Relaxed structures from a DFT study of interstitial H near the interface of HfO2/SiO2 on Si(001)

They can include metastable forms and reference structures, such as a clean host or a free molecule. Learned potentials proposed many of the starting structures, and made any amorphous part.

A periodic cell (H5Hf33O130Si122, charge +1), relaxed in r2SCAN:
290
Lattice="10.8885 0 0 0 10.8885 0 1.0762 -0.3654 37.9438" pbc="T T T"
O 2.857 2.737 0.128
O 8.32 8.12 0.184
Si 9.465 9.275 0.248
Si 4.038 3.861 0.27
Si 1.594 1.74 0.4
Si 2.008 7.053 0.361
Si 4.106 9.393 0.399
Si 7.204 6.976 0.479
Si 7.516 1.805 0.55
Si 9.186 3.586 0.586
Si 0.246 8.153 1.526
Si 2.828 0.058 1.595
Si 5.678 2.786 1.635
Si 8.488 0.027 1.699
Si 3.034 5.469 1.705
Si 5.635 8.202 1.725
Si 0.104 2.772 1.837
Si 8.312 5.39 1.78
Si 4.274 1.383 2.958
Si 9.787 6.801 2.981
Si 1.532 9.537 2.982
Si 7.036 9.58 3.03
Si 6.93 4.109 3.143
Si 1.564 4.164 3.055
Si 4.346 6.811 3.113
Si 9.787 1.303 3.179
Si 5.631 0.033 4.367
Si 2.931 2.744 4.36
Si 8.351 2.713 4.427
Si 0.216 5.496 4.425
Si 2.914 8.196 4.371
Si 8.406 8.172 4.352
Si 5.648 5.473 4.519
Si 0.259 10.843 4.478
Si 4.287 9.549 5.75
Si 1.609 1.378 5.774
Si 6.982 1.369 5.768
Si 4.252 4.086 5.787
Si 9.734 4.1 5.762
Si 7.06 6.843 5.79
Si 1.569 6.851 5.768
Si 9.735 9.504 5.781
Si 2.953 0.023 7.149
Si 8.361 0.001 7.1
Si 0.215 2.735 7.117
Si 5.637 2.735 7.125
Si 2.91 5.476 7.12
Si 0.205 8.165 7.15
Si 5.663 8.196 7.124
Si 8.393 5.458 7.154
Si 4.316 1.385 8.515
Si 9.716 1.368 8.46
Si 1.562 4.12 8.48
Si 6.997 4.088 8.487
Si 4.294 6.814 8.478
Si 9.744 6.818 8.53
Si 1.569 9.532 8.488
Si 7.026 9.552 8.494
Si 11.055 -0.012 9.814
Si 8.344 2.709 9.84
Si 2.955 2.789 9.828
Si 2.951 8.182 9.846
Si 5.693 0.028 9.863
Si 11.097 5.448 9.875
Si 5.644 5.45 9.852
Si 8.368 8.19 9.875
Si 1.565 1.379 11.064
Si 9.682 4.086 11.184
Si 1.585 6.823 11.21
Si 6.985 6.821 11.212
Si 4.348 9.539 11.192
Si 7.025 1.363 11.283
Si 4.312 4.11 11.269
Si 9.704 9.562 11.263
Si 2.961 0.085 12.404
Si 11.059 2.653 12.419
Si 2.96 5.519 12.609
Si 8.33 5.457 12.562
Si 5.675 8.182 12.623
Si 11.116 8.197 12.557
Si 8.335 -0.011 12.711
Si 5.669 2.726 12.652
Si 1.537 4.013 13.708
Si 1.664 9.611 13.759
Si 4.277 1.307 13.934
Si 9.732 6.835 13.889
Si 9.8 1.359 13.954
Si 6.998 4.12 14.025
Si 4.253 6.922 14.052
Si 6.988 9.497 14.146
Si 10.95 5.207 15.013
Si 2.622 2.494 15.083
Si 0.554 0.175 15.191
Si 8.723 3.013 15.205
Si 3.282 8.772 15.227
Si 5.84 5.758 15.313
Si 5.09 10.402 15.253
Si 8.219 7.845 15.414
O 1.571 1.372 15.656
O 9.771 4.227 15.751
O 7.08 6.731 15.772
H 0.818 5.831 16.132
O 3.052 3.326 16.417
O 8.219 2.203 16.537
O 11.189 10.213 16.587
H 5.369 -0.053 16.654
O 5.109 5.402 16.731
O 2.503 8.641 16.705
O 8.902 8.055 16.932
H 9.55 5.499 17.079
Si 1.292 9.334 17.545
O 6.547 3.607 17.898
O 9.925 5.822 17.936
Si 7.865 2.689 18.035
Si 2.64 3.331 17.975
O 1.104 3.946 18.137
Si 5.337 4.66 18.138
Si 9.755 7.565 18.198
O 11.24 8.155 18.195
O 2.693 1.84 18.56
O 9.27 3.396 18.556
O 3.871 4.155 18.654
O 1.918 10.218 18.741
Si 10.556 4.362 18.752
O 7.397 1.49 18.971
O 5.942 5.6 19.305
Si 2.065 0.734 19.551
O 9.014 7.695 19.627
O 0.577 1.302 19.903
O 6.667 10.054 19.983
O 10.712 4.87 20.235
Si 7.525 0.53 20.261
O 9.133 0.278 20.388
Si 6.392 5.21 20.82
O 2.932 0.566 20.891
Si 10.376 1.05 21.053
O 7.84 4.545 21.058
Si 9.206 8.003 21.238
Hf 5.987 8.814 21.344
O 5.295 4.174 21.445
O 6.402 6.684 21.514
O 10.398 8.959 21.523
O 7.093 1.192 21.656
O 3.251 5.761 21.662
O 4.133 8.235 21.842
O 10.027 2.452 21.864
Hf 9.7 4.48 21.881
O 9.323 6.6 22.087
O 7.876 8.601 22.051
O 2.869 3.142 22.167
Si 3.895 4.375 22.2
O 1.542 7.693 22.156
O 10.987 0.285 22.343
Si 3.011 7.192 22.365
O 5.367 10.301 22.587
Hf 3.163 1.041 22.807
O 11.3 4.824 23.142
Hf 0.688 9.238 23.119
O 2.569 9.959 23.288
Hf 7.584 6.671 23.353
Hf 6.583 0.858 23.553
O 4.915 1.977 23.593
O 1.581 1.817 23.715
O 6.481 5.036 23.816
O 3.842 4.616 23.852
O 8.869 4.874 23.929
Hf 10.433 1.539 23.981
O 8.413 2 23.995
O 3.355 7.227 24.038
O 5.879 7.649 24.022
Hf 4.425 9.217 24.145
Hf 1.849 3.832 24.179
Hf 10.437 6.043 24.746
O 11.464 7.837 24.656
O 10.639 10.603 24.738
O 8.741 7.468 24.795
O 6.218 10.162 24.899
O 3.713 0.346 25.043
Hf 7.498 3.617 25.016
Hf 5.041 5.941 24.983
O 11.005 3.084 25.257
O 6.592 1.686 25.549
O 1.388 5.49 25.464
Hf 4.548 2.21 25.734
O 2.72 3.012 25.893
O 5.587 4.024 25.914
Hf 2.159 7.326 26.017
O 3.718 8.784 26.038
O 6.703 6.282 26.312
O 3.763 6.036 26.503
O 8.6 9.78 26.525
O 9.795 6.001 26.611
Hf 6.813 -0.241 26.773
O 1.453 0.783 26.843
Hf 8.3 7.599 26.797
Hf 10.518 10.425 26.801
O 7.999 3.77 26.898
O 1.281 9.126 26.868
Hf 3.013 10.482 26.915
O 9.921 1.461 27.023
Hf 0.939 2.721 27.169
O 4.696 0.885 27.344
O 6.499 8.815 27.558
Hf 6.512 4.926 27.892
O 9.974 7.954 28.02
O 1.95 6.912 28.069
O 7.268 1.141 28.192
O 10.39 3.921 28.2
O 2.247 3.794 28.314
Hf 8.877 2.501 28.38
O 4.911 3.666 28.431
Hf 3.381 5.476 28.495
O 8.023 6.186 28.543
Hf 9.955 5.859 28.761
O 5.228 6.389 28.843
O 2.767 9.735 28.867
O 10.619 10.342 28.873
Hf 0.835 8.519 28.982
Hf 5.601 1.889 29.209
O 0.923 1.875 29.336
O 7.303 3.483 29.398
Hf 5.765 8.332 29.394
O 5.412 10.491 29.652
O 3.729 1.516 29.887
O 11.073 6.941 30.109
Hf 2.353 2.975 30.203
O 9.28 1.891 30.269
O 2.908 5.115 30.375
O 7.38 8.206 30.368
Hf 3.611 10.373 30.522
Hf 10.899 0.498 30.589
O 9.538 4.68 30.731
O 4.4 8.479 30.883
O 0.915 9.37 30.884
O 5.849 2.515 31.231
Hf 7.928 3.257 31.398
O 1.942 0.87 31.596
O 1.05 3.697 31.648
Si 7.709 8.409 31.939
Si 10.574 4.515 31.954
O 3.498 3.386 32.066
O 7.067 4.938 32.069
Hf 11.163 7.876 32.145
O 9.171 7.846 32.197
O 9.877 0.102 32.272
O 2.393 7.219 32.253
O 7.46 9.958 32.304
Si 4.829 2.605 32.508
Hf 2.514 5.192 32.462
O 7.802 1.713 32.618
O 11.234 5.823 32.62
O 3.201 9.845 32.689
O 6.496 7.597 32.754
Si 8.403 0.253 32.917
O 4.257 1.118 32.867
O 4.718 5.95 32.939
Si 2.741 0.483 32.987
Hf 4.051 7.96 32.961
O 9.748 3.603 33.052
Si 6.369 5.944 33.09
O 5.438 3.319 33.84
O 11.191 8.73 33.928
O 1.918 0.786 34.305
O 2.43 5.206 34.419
O 8.255 0.073 34.539
O 7.178 5.84 34.502
Si 9.972 3.446 34.717
O 3.406 7.624 34.812
O 11.498 2.89 35.054
O 8.776 2.519 35.243
O 9.249 7.474 35.234
O 3.479 2.545 35.316
O 9.631 4.921 35.269
Si 1.947 1.965 35.432
Si 5.106 2.802 35.369
Si 2.432 6.46 35.439
Si 10.745 8.146 35.359
O 6.19 1.573 35.516
Si 8.478 6.066 35.465
Si 7.803 1.248 35.551
O 11.813 6.988 35.726
O 5.434 3.812 36.609
O 10.799 9.232 36.596
O 1.854 1.278 36.897
O 2.861 5.891 36.901
O 7.859 5.998 36.966
O 8.154 0.788 37.05
H 5.832 9.6 37.133
H 10.75 3.645 37.202
O 4.1 7.892 37.868

A periodic cell (H5Hf33O130Si122, charge +1), relaxed in r2SCAN:
290
Lattice="10.8885 0 0 0 10.8885 0 1.0762 -0.3654 37.9438" pbc="T T T"
O 2.82 2.736 0.143
O 8.277 8.123 0.195
Si 9.432 9.267 0.25
Si 4.006 3.853 0.274
Si 1.559 1.735 0.4
Si 1.97 7.043 0.359
Si 4.062 9.392 0.408
Si 7.168 6.97 0.477
Si 7.482 1.798 0.551
Si 9.146 3.582 0.593
Si 0.203 8.139 1.531
Si 2.784 0.054 1.605
Si 5.639 2.773 1.641
Si 8.448 0.018 1.702
Si 2.992 5.461 1.707
Si 5.592 8.191 1.726
Si 0.062 2.762 1.839
Si 8.266 5.384 1.788
Si 4.227 1.379 2.967
Si 9.739 6.795 2.99
Si 1.482 9.532 2.987
Si 6.989 9.572 3.032
Si 6.881 4.103 3.149
Si 1.517 4.159 3.057
Si 4.296 6.807 3.117
Si 9.739 1.298 3.183
Si 5.58 0.023 4.373
Si 2.879 2.738 4.367
Si 8.3 2.705 4.432
Si 0.165 5.487 4.431
Si 2.862 8.191 4.375
Si 8.352 8.165 4.362
Si 5.59 5.465 4.524
Si 0.206 10.836 4.485
Si 1.551 1.376 5.782
Si 6.928 1.362 5.774
Si 4.195 4.08 5.798
Si 9.679 4.092 5.769
Si 1.513 6.848 5.772
Si 6.995 6.837 5.797
Si 4.229 9.545 5.756
Si 9.678 9.501 5.79
Si 8.302 -0.003 7.114
Si 5.578 2.722 7.134
Si 11.043 2.729 7.13
Si 2.848 5.474 7.128
Si 5.598 8.193 7.136
Si 2.892 0.02 7.155
Si 8.324 5.443 7.153
Si 11.033 8.157 7.157
Si 4.254 1.377 8.527
Si 9.652 1.364 8.479
Si 1.496 4.124 8.49
Si 6.936 4.073 8.5
Si 4.228 6.809 8.491
Si 9.663 6.81 8.522
Si 1.505 9.532 8.493
Si 6.959 9.553 8.508
Si 10.988 -0.022 9.829
Si 2.898 2.796 9.83
Si 5.624 0.02 9.89
Si 8.275 2.696 9.868
Si 5.582 5.441 9.858
Si 11.001 5.444 9.872
Si 2.877 8.179 9.855
Si 8.292 8.175 9.878
Si 1.501 1.391 11.053
Si 9.605 4.083 11.21
Si 1.467 6.838 11.194
Si 6.913 6.811 11.229
Si 4.281 9.518 11.215
Si 6.952 1.355 11.326
Si 4.249 4.121 11.28
Si 9.618 9.541 11.268
Si 2.902 0.1 12.383
Si 10.995 2.648 12.425
Si 2.834 5.525 12.558
Si 8.257 5.473 12.601
Si 11.02 8.201 12.59
Si 8.251 -0.069 12.739
Si 5.604 2.748 12.693
Si 5.588 8.124 12.668
Si 1.465 4.029 13.701
Si 1.554 9.681 13.731
Si 4.217 1.299 13.926
Si 9.733 1.316 13.925
Si 9.678 6.792 13.954
Si 3.983 6.995 14.021
Si 7.006 4.09 14.083
Si 6.899 9.424 14.208
Si 2.581 2.519 15.057
Si 10.915 5.179 15.088
Si 0.492 0.236 15.195
Si 8.734 2.954 15.203
O 4.605 6.062 15.239
Si 3.14 8.859 15.199
Si 5.008 10.404 15.27
Si 8.26 7.858 15.521
O 1.51 1.431 15.658
O 9.819 4.093 15.706
Si 5.901 5.316 15.814
H 0.821 5.838 16.146
O 7.064 6.645 16.195
O 3.099 3.351 16.357
O 8.175 2.191 16.527
O 11.122 10.278 16.58
H 5.273 -0.046 16.67
O 2.406 8.68 16.677
O 8.895 8.1 17.02
H 7.103 6.776 17.16
Si 1.252 9.437 17.552
Si 2.659 3.468 17.917
O 1.139 4.066 18.044
O 10.056 5.942 18.02
Si 7.972 2.631 18.071
O 6.531 3.378 18.137
Si 5.489 4.605 18.062
Si 9.824 7.529 18.268
O 11.225 8.32 18.283
O 9.317 3.457 18.487
O 3.926 4.364 18.468
O 2.764 2.024 18.609
O 1.992 10.381 18.626
Si 10.565 4.516 18.663
O 7.67 1.337 18.941
O 6.112 5.626 19.177
Si 2.125 0.85 19.517
O 9.021 7.758 19.671
O 0.615 1.347 19.88
O 6.758 10.006 20.004
O 10.793 4.748 20.227
Si 7.645 0.462 20.288
O 9.236 0.191 20.518
Si 6.474 5.216 20.742
O 2.992 0.604 20.845
O 7.9 4.528 21.023
Si 10.479 1.039 21.073
O 5.32 4.213 21.326
Si 9.236 8.007 21.274
Hf 6.038 8.794 21.37
O 6.464 6.674 21.459
O 7.144 1.178 21.635
O 3.27 5.763 21.64
O 10.413 8.962 21.619
Hf 9.77 4.465 21.842
O 4.175 8.22 21.794
O 10.086 2.418 21.906
O 2.93 3.14 22.124
Si 3.944 4.381 22.146
O 9.368 6.577 22.082
O 7.91 8.578 22.114
O 1.586 7.704 22.151
O 11.18 0.302 22.332
Si 3.054 7.196 22.348
O 5.4 10.302 22.587
Hf 3.211 1.042 22.77
O 11.347 4.816 23.137
Hf 0.754 9.244 23.14
Hf 7.634 6.646 23.343
O 2.652 9.958 23.281
Hf 6.63 0.85 23.539
O 4.957 1.966 23.577
O 1.668 1.837 23.734
O 3.903 4.613 23.807
O 6.517 5.015 23.791
O 8.912 4.863 23.938
Hf 10.503 1.555 23.963
O 8.465 1.983 24
O 3.401 7.23 24.024
O 5.918 7.636 23.983
Hf 1.915 3.845 24.166
Hf 4.473 9.224 24.157
Hf 10.481 6.033 24.737
O 11.511 7.833 24.667
O 10.689 10.613 24.724
O 8.783 7.453 24.786
O 6.277 10.151 24.888
Hf 7.547 3.608 25
Hf 5.082 5.933 24.959
O 3.772 0.336 25.063
O 11.054 3.086 25.248
O 6.63 1.676 25.54
O 1.435 5.486 25.458
Hf 4.589 2.204 25.724
O 2.772 3.03 25.892
O 5.632 4.021 25.901
Hf 2.203 7.323 26.015
O 3.762 8.778 26.046
O 6.74 6.285 26.291
O 3.809 6.026 26.489
O 8.653 9.774 26.515
O 9.84 5.997 26.606
Hf 6.872 -0.24 26.76
O 1.502 0.789 26.839
Hf 8.344 7.593 26.784
Hf 10.567 10.434 26.788
O 8.036 3.766 26.891
O 1.324 9.13 26.868
Hf 3.06 10.483 26.921
O 9.965 1.466 27.02
Hf 0.978 2.726 27.155
O 4.733 0.9 27.353
O 6.542 8.823 27.554
Hf 6.546 4.925 27.868
O 10.012 7.945 28.02
O 1.992 6.911 28.065
O 7.306 1.139 28.187
O 10.427 3.921 28.197
O 2.279 3.792 28.313
Hf 8.914 2.503 28.374
O 4.944 3.674 28.421
Hf 3.421 5.47 28.486
O 8.056 6.182 28.527
Hf 9.989 5.858 28.754
O 5.262 6.394 28.831
O 2.802 9.734 28.875
O 10.653 10.341 28.862
Hf 0.868 8.517 28.978
Hf 5.631 1.891 29.195
O 0.948 1.872 29.335
O 7.328 3.478 29.389
Hf 5.793 8.334 29.382
O 5.446 10.495 29.653
O 3.759 1.521 29.887
O 11.107 6.937 30.109
Hf 2.376 2.973 30.198
O 9.305 1.891 30.267
O 2.941 5.115 30.37
O 7.403 8.197 30.363
Hf 3.649 10.379 30.523
Hf 10.921 0.495 30.581
O 9.555 4.68 30.728
O 4.435 8.482 30.886
O 0.927 9.368 30.883
O 5.867 2.52 31.229
Hf 7.946 3.255 31.387
O 1.963 0.869 31.591
O 1.069 3.703 31.64
Si 7.726 8.404 31.934
Si 10.591 4.517 31.95
O 3.511 3.384 32.067
O 7.084 4.934 32.065
Hf 11.177 7.876 32.139
O 2.409 7.222 32.248
O 9.186 7.839 32.196
O 9.896 0.1 32.268
O 7.479 9.954 32.298
Hf 2.53 5.194 32.449
Si 4.845 2.606 32.503
O 7.82 1.711 32.612
O 11.249 5.824 32.62
O 3.221 9.844 32.691
O 6.514 7.594 32.752
Si 8.421 0.251 32.909
O 4.274 1.119 32.868
O 4.731 5.949 32.931
Si 2.757 0.483 32.983
O 9.765 3.603 33.049
Hf 4.067 7.96 32.954
Si 6.381 5.941 33.081
O 5.442 3.321 33.843
O 11.193 8.728 33.929
O 1.926 0.784 34.298
O 2.441 5.202 34.411
O 8.263 0.071 34.533
O 7.181 5.832 34.499
Si 9.977 3.444 34.712
O 3.419 7.618 34.811
O 11.5 2.889 35.058
O 8.78 2.517 35.241
O 9.25 7.466 35.239
O 3.48 2.537 35.324
O 9.633 4.916 35.273
Si 1.946 1.96 35.426
Si 5.105 2.798 35.366
Si 2.438 6.457 35.429
Si 10.746 8.14 35.355
Si 7.805 1.247 35.541
O 6.191 1.572 35.511
Si 8.477 6.059 35.462
O 11.82 6.987 35.722
O 5.42 3.799 36.62
O 10.785 9.219 36.603
O 1.837 1.271 36.892
O 2.852 5.883 36.898
O 8.143 0.786 37.045
O 7.848 5.988 36.961
H 5.788 9.603 37.145
H 10.71 3.641 37.209
O 4.051 7.896 37.883

A periodic cell (H5Hf33O130Si122, charge +1), relaxed in r2SCAN:
290
Lattice="10.8885 0 0 0 10.8885 0 1.0762 -0.3654 37.9438" pbc="T T T"
O 2.862 2.732 0.141
O 8.325 8.116 0.197
Si 9.47 9.271 0.249
Si 4.042 3.857 0.271
Si 1.597 1.737 0.402
Si 2.012 7.049 0.358
Si 4.112 9.39 0.403
Si 7.52 1.801 0.549
Si 7.207 6.972 0.481
Si 9.191 3.583 0.589
Si 0.251 8.149 1.527
Si 2.833 0.054 1.598
Si 5.684 2.783 1.638
Si 8.493 0.024 1.699
Si 3.037 5.465 1.706
Si 5.64 8.197 1.73
Si 0.108 2.768 1.842
Si 8.315 5.386 1.784
Si 4.279 1.379 2.961
Si 9.793 6.796 2.983
Si 1.538 9.532 2.984
Si 7.043 9.576 3.032
Si 6.934 4.104 3.146
Si 1.57 4.161 3.057
Si 4.35 6.806 3.115
Si 9.791 1.297 3.181
Si 5.637 0.028 4.37
Si 2.937 2.74 4.362
Si 8.356 2.707 4.429
Si 0.222 5.492 4.428
Si 2.92 8.191 4.373
Si 8.412 8.169 4.356
Si 5.652 5.468 4.522
Si 0.265 10.838 4.48
Si 1.614 1.373 5.777
Si 6.988 1.363 5.771
Si 4.257 4.082 5.792
Si 9.741 4.092 5.763
Si 1.576 6.847 5.771
Si 7.065 6.838 5.792
Si 4.293 9.544 5.751
Si 9.743 9.5 5.785
Si 2.959 0.018 7.149
Si 8.37 -0.001 7.105
Si 0.221 2.729 7.122
Si 5.643 2.729 7.128
Si 2.915 5.472 7.126
Si 5.669 8.192 7.128
Si 8.399 5.45 7.152
Si 0.214 8.161 7.154
Si 4.321 1.378 8.517
Si 9.725 1.362 8.47
Si 1.567 4.114 8.486
Si 7.006 4.082 8.488
Si 4.299 6.81 8.484
Si 9.752 6.807 8.527
Si 1.579 9.53 8.493
Si 7.035 9.548 8.496
Si 11.067 -0.019 9.825
Si 8.352 2.708 9.847
Si 2.959 2.781 9.83
Si 5.701 0.024 9.865
Si 5.651 5.442 9.852
Si 11.101 5.443 9.88
Si 2.958 8.179 9.854
Si 8.377 8.178 9.868
Si 1.57 1.38 11.076
Si 9.691 4.08 11.196
Si 1.587 6.82 11.216
Si 6.995 6.814 11.208
Si 4.358 9.54 11.199
Si 7.032 1.359 11.286
Si 4.32 4.103 11.267
Si 9.714 9.536 11.261
Si 2.976 0.088 12.41
Si 11.067 2.654 12.437
Si 2.958 5.502 12.601
Si 8.335 5.463 12.57
Si 5.692 8.171 12.625
Si 11.121 8.182 12.58
Si 8.346 -0.035 12.692
Si 5.671 2.722 12.658
Si 1.532 4.032 13.725
Si 1.68 9.609 13.758
Si 9.798 1.321 13.935
Si 9.757 6.79 13.927
Si 4.284 1.31 13.95
Si 7.036 4.096 14.028
Si 4.235 6.932 14.036
Si 6.998 9.496 14.147
Si 2.626 2.513 15.088
Si 10.948 5.167 15.103
Si 0.566 0.181 15.18
Si 8.743 2.945 15.217
Si 3.283 8.781 15.246
Si 5.759 5.675 15.264
Si 5.103 10.403 15.268
Si 8.335 7.928 15.427
O 1.573 1.385 15.637
O 9.842 4.079 15.701
O 7.044 6.776 15.896
H 0.84 5.816 16.178
O 3.053 3.347 16.418
O 8.181 2.159 16.531
O 11.191 10.229 16.568
H 5.398 -0.064 16.667
O 5.135 5.436 16.745
O 2.497 8.654 16.707
H 6.951 6.806 16.864
O 8.879 8.086 16.971
Si 1.286 9.366 17.555
O 6.452 3.532 17.843
Si 7.841 2.701 18.024
Si 2.567 3.384 17.968
O 9.998 5.911 17.981
O 1.044 3.982 18.071
Si 5.301 4.622 18.146
Si 9.793 7.501 18.223
O 11.227 8.233 18.217
O 9.196 3.478 18.502
O 2.666 1.901 18.568
O 3.808 4.221 18.641
Si 10.478 4.495 18.66
O 1.954 10.271 18.706
O 7.402 1.508 18.988
O 5.978 5.565 19.27
Si 2.061 0.772 19.547
O 8.992 7.754 19.625
O 11.448 1.294 19.899
O 6.653 10.069 19.994
O 10.712 4.764 20.218
Si 7.519 0.543 20.273
O 9.122 0.276 20.413
Si 6.397 5.207 20.814
O 2.933 0.595 20.883
Si 10.374 1.049 21.061
O 7.834 4.537 21.069
Si 9.195 8.014 21.231
O 5.277 4.183 21.418
Hf 5.984 8.826 21.361
O 6.395 6.688 21.486
O 10.381 8.967 21.553
O 7.08 1.203 21.667
O 3.243 5.772 21.657
Hf 9.716 4.479 21.848
O 4.127 8.243 21.827
O 10.019 2.437 21.893
O 9.316 6.598 22.068
O 7.867 8.599 22.065
O 2.862 3.152 22.167
Si 3.886 4.385 22.192
O 1.537 7.705 22.154
O 11.011 0.29 22.343
Si 3.006 7.204 22.36
O 5.349 10.318 22.596
Hf 3.162 1.048 22.805
O 11.295 4.828 23.143
Hf 0.684 9.246 23.125
Hf 7.588 6.669 23.339
O 2.572 9.967 23.291
Hf 6.574 0.866 23.564
O 4.907 1.988 23.602
O 1.586 1.823 23.724
O 3.837 4.628 23.845
O 6.471 5.04 23.803
O 8.861 4.884 23.942
Hf 10.431 1.551 23.971
O 8.405 2.003 24.008
O 3.35 7.239 24.035
O 5.875 7.654 24.003
Hf 1.847 3.839 24.176
Hf 4.419 9.226 24.153
Hf 10.432 6.045 24.743
O 11.46 7.841 24.661
O 10.634 10.613 24.738
O 8.735 7.471 24.789
O 6.219 10.162 24.902
Hf 7.497 3.629 25.009
Hf 5.039 5.95 24.973
O 3.716 0.349 25.056
O 11.001 3.09 25.257
O 1.384 5.494 25.465
O 6.583 1.688 25.56
Hf 4.545 2.219 25.742
O 2.716 3.023 25.895
O 5.585 4.034 25.91
Hf 2.154 7.33 26.014
O 3.715 8.786 26.044
O 6.699 6.29 26.306
O 3.761 6.04 26.499
O 8.6 9.784 26.527
O 9.791 6.007 26.611
Hf 6.814 -0.236 26.774
O 1.453 0.79 26.847
Hf 8.297 7.603 26.79
Hf 10.517 10.434 26.796
O 7.994 3.774 26.898
O 1.277 9.132 26.87
Hf 3.012 10.488 26.918
O 9.921 1.469 27.029
Hf 0.934 2.728 27.163
O 4.691 0.891 27.355
O 6.498 8.819 27.56
Hf 6.506 4.93 27.882
O 9.969 7.956 28.024
O 1.944 6.914 28.069
O 7.267 1.143 28.197
O 10.386 3.927 28.202
O 2.242 3.798 28.317
Hf 8.873 2.509 28.378
O 4.907 3.664 28.422
Hf 3.374 5.481 28.488
O 8.016 6.188 28.54
Hf 9.949 5.866 28.757
O 5.222 6.392 28.841
O 2.764 9.735 28.871
O 10.616 10.346 28.873
Hf 0.83 8.524 28.981
Hf 5.598 1.892 29.206
O 0.92 1.879 29.343
O 7.295 3.487 29.399
Hf 5.764 8.331 29.392
O 5.41 10.49 29.654
O 3.728 1.518 29.895
O 11.068 6.945 30.113
Hf 2.352 2.978 30.201
O 9.275 1.896 30.271
O 2.911 5.118 30.375
O 7.378 8.205 30.372
Hf 3.609 10.373 30.522
Hf 10.895 0.502 30.586
O 9.532 4.681 30.737
O 4.401 8.478 30.887
O 0.911 9.373 30.886
O 5.846 2.517 31.234
Hf 7.923 3.258 31.394
O 1.939 0.871 31.601
O 1.05 3.703 31.647
Si 7.706 8.413 31.941
Si 10.572 4.518 31.956
O 3.495 3.388 32.071
O 7.068 4.94 32.075
Hf 11.159 7.878 32.14
O 9.168 7.853 32.206
O 9.875 0.105 32.274
O 2.391 7.222 32.255
O 7.456 9.963 32.305
Si 4.826 2.607 32.51
Hf 2.511 5.195 32.456
O 7.801 1.719 32.625
O 11.231 5.826 32.623
O 3.203 9.846 32.694
O 6.495 7.601 32.761
Si 8.401 0.257 32.916
O 4.255 1.122 32.877
O 4.718 5.952 32.943
Si 2.74 0.484 32.989
Hf 4.051 7.962 32.958
O 9.754 3.602 33.059
Si 6.368 5.947 33.092
O 5.436 3.32 33.844
O 11.194 8.727 33.931
O 1.92 0.785 34.311
O 2.429 5.205 34.419
O 8.255 0.073 34.54
O 7.178 5.842 34.507
Si 9.975 3.446 34.719
O 3.408 7.625 34.816
O 11.5 2.89 35.065
O 9.251 7.473 35.244
O 3.481 2.545 35.329
O 8.781 2.519 35.253
O 9.633 4.92 35.277
Si 1.948 1.965 35.435
Si 5.108 2.802 35.37
Si 2.434 6.459 35.436
Si 10.749 8.143 35.359
O 6.192 1.575 35.523
Si 8.479 6.065 35.466
Si 7.806 1.249 35.551
O 11.817 6.987 35.735
O 5.435 3.81 36.614
O 10.801 9.229 36.6
O 1.856 1.276 36.903
O 2.866 5.889 36.901
O 7.861 5.996 36.971
O 8.155 0.786 37.053
H 5.84 9.598 37.139
H 10.759 3.647 37.209
O 4.106 7.889 37.876
